Relaxed crystal structures

Li3TaO4 (P2/c), relaxed in HSE06:
{"group": "P2/c", "cell": {"a": 6.016, "b": 5.991, "c": 12.762, "beta": 103.52}, "sites": [["Li", "2e", 0, 0.1098, 0.25], ["Li", "2e", 0, 0.6708, 0.25], ["Li", "2f", 0.5, 0.6206, 0.25], ["Li", "4g", 0.121, 0.1254, 0.5827], ["Li", "4g", 0.1735, 0.3774, 0.092], ["Li", "4g", 0.3252, 0.1244, 0.9251], ["Ta", "2f", 0.5, 0.0912, 0.25], ["Ta", "4g", 0.3015, 0.3775, 0.4164], ["O", "4g", 0.0939, 0.3864, 0.9112], ["O", "4g", 0.0977, 0.1407, 0.4213], ["O", "4g", 0.2599, 0.1119, 0.7443], ["O", "4g", 0.2723, 0.3604, 0.2586], ["O", "4g", 0.4297, 0.3889, 0.5743], ["O", "4g", 0.4367, 0.1424, 0.0922]]}

Li4(OH)3Br (P21/m), relaxed in HSE06:
{"group": "P2_1/m", "cell": {"a": 5.427, "b": 7.599, "c": 6.534, "beta": 94.39}, "sites": [["Li", "2e", 0.0772, 0.25, 0.4198], ["Li", "2e", 0.3986, 0.25, 0.1925], ["Li", "4f", 0.3519, 0.5233, 0.6307], ["O", "2e", 0.7524, 0.25, 0.271], ["O", "4f", 0.2904, 0.057, 0.3534], ["H", "2e", 0.8255, 0.25, 0.1415], ["H", "4f", 0.1947, 0.5279, 0.2727], ["Br", "2e", 0.1726, 0.25, 0.8305]]}

Li2PdP2O7 (Imma), relaxed in HSE06:
{"group": "Imma", "cell": {"a": 6.526, "b": 13.018, "c": 7.221}, "sites": [["Li", "8g", 0.25, 0.0186, 0.25], ["Pd", "4c", 0.25, 0.25, 0.25], ["P", "8h", 0, 0.1399, 0.5502], ["O", "4e", 0, 0.25, 0.6493], ["O", "8h", 0, 0.0591, 0.6969], ["O", "16j", 0.1952, 0.1356, 0.431]]}

Li4SeO5 (C2/c), relaxed in HSE06:
{"group": "C2/c", "cell": {"a": 8.703, "b": 5.723, "c": 7.809, "beta": 98.27}, "sites": [["Li", "8f", 0.1048, 0.1726, 0.4442], ["Li", "8f", 0.1991, 0.337, 0.1472], ["Se", "4e", 0, 0.672, 0.25], ["O", "4e", 0, 0.3738, 0.25], ["O", "8f", 0.0886, 0.1789, 0.9251], ["O", "8f", 0.1762, 0.328, 0.6602]]}

Li4Ca(BO3)2 (Pnnm), relaxed in HSE06:
{"group": "Pnnm", "cell": {"a": 8.064, "b": 9.214, "c": 3.474}, "sites": [["Li", "4g", 0.1691, 0.4523, 0], ["Li", "4g", 0.4857, 0.8025, 0], ["Ca", "2a", 0, 0, 0], ["B", "4g", 0.2284, 0.7096, 0], ["O", "4g", 0.0727, 0.6496, 0], ["O", "4g", 0.253, 0.8578, 0], ["O", "4g", 0.3654, 0.6193, 0]]}

Li6Si2O7 (P-421m), relaxed in HSE06:
{"group": "P-42_1m", "cell": {"a": 7.685, "c": 4.854}, "sites": [["Li", "4e", 0.1104, 0.6104, 0.1893], ["Li", "8f", 0.0826, 0.1363, 0.2019], ["Si", "4e", 0.3559, 0.8559, 0.32], ["O", "2c", 0, 0.5, 0.8161], ["O", "4e", 0.369, 0.869, 0.653], ["O", "8f", 0.0983, 0.1639, 0.7907]]}

CsLi2(OH)3 (P21/m), relaxed in HSE06:
{"group": "P2_1/m", "cell": {"a": 6.529, "b": 5.275, "c": 6.43, "beta": 107.61}, "sites": [["Cs", "2e", 0.1521, 0.25, 0.2726], ["Li", "4f", 0.3491, 0.003, 0.8172], ["O", "2e", 0.1236, 0.25, 0.789], ["O", "2e", 0.5916, 0.25, 0.9305], ["O", "2e", 0.6849, 0.25, 0.4077], ["H", "2e", -0.0008, 0.25, 0.6619], ["H", "2e", 0.6177, 0.25, 0.5207], ["H", "2e", 0.7126, 0.25, 0.8759]]}

Li2CaSiO4 (I-42m), relaxed in HSE06:
{"group": "I-42m", "cell": {"a": 5.015, "c": 6.532}, "sites": [["Li", "4d", 0, 0.5, 0.25], ["Ca", "2a", 0, 0, 0], ["Si", "2b", 0, 0, 0.5], ["O", "8i", 0.1909, 0.1909, 0.3591]]}

Li2ZrTeO6 (R3), relaxed in HSE06:
{"group": "R3", "cell": {"a": 5.159, "c": 13.865}, "sites": [["Li", "3a", 0, 0, 0], ["Li", "3a", 0, 0, 0.5137], ["Zr", "3a", 0, 0, 0.7285], ["Te", "3a", 0, 0, 0.2242], ["O", "9b", 0.0379, 0.711, 0.2986], ["O", "9b", 0.0497, 0.3597, 0.8064]]}

LiNbO2 (P63/mmc), relaxed in HSE06:
{"group": "P6_3/mmc", "cell": {"a": 2.891, "c": 10.415}, "sites": [["Li", "2a", 0, 0, 0], ["Nb", "2c", "1/3", "2/3", 0.25], ["O", "4f", "1/3", "2/3", 0.6241]]}

LiRhO2 (Fd-3m), relaxed in HSE06:
{"group": "Fd-3m", "origin": 2, "cell": {"a": 8.45}, "sites": [["Li", "16c", 0, 0, 0], ["Rh", "16d", 0.5, 0.5, 0.5], ["O", "32e", 0.2582, 0.2582, 0.2582]]}
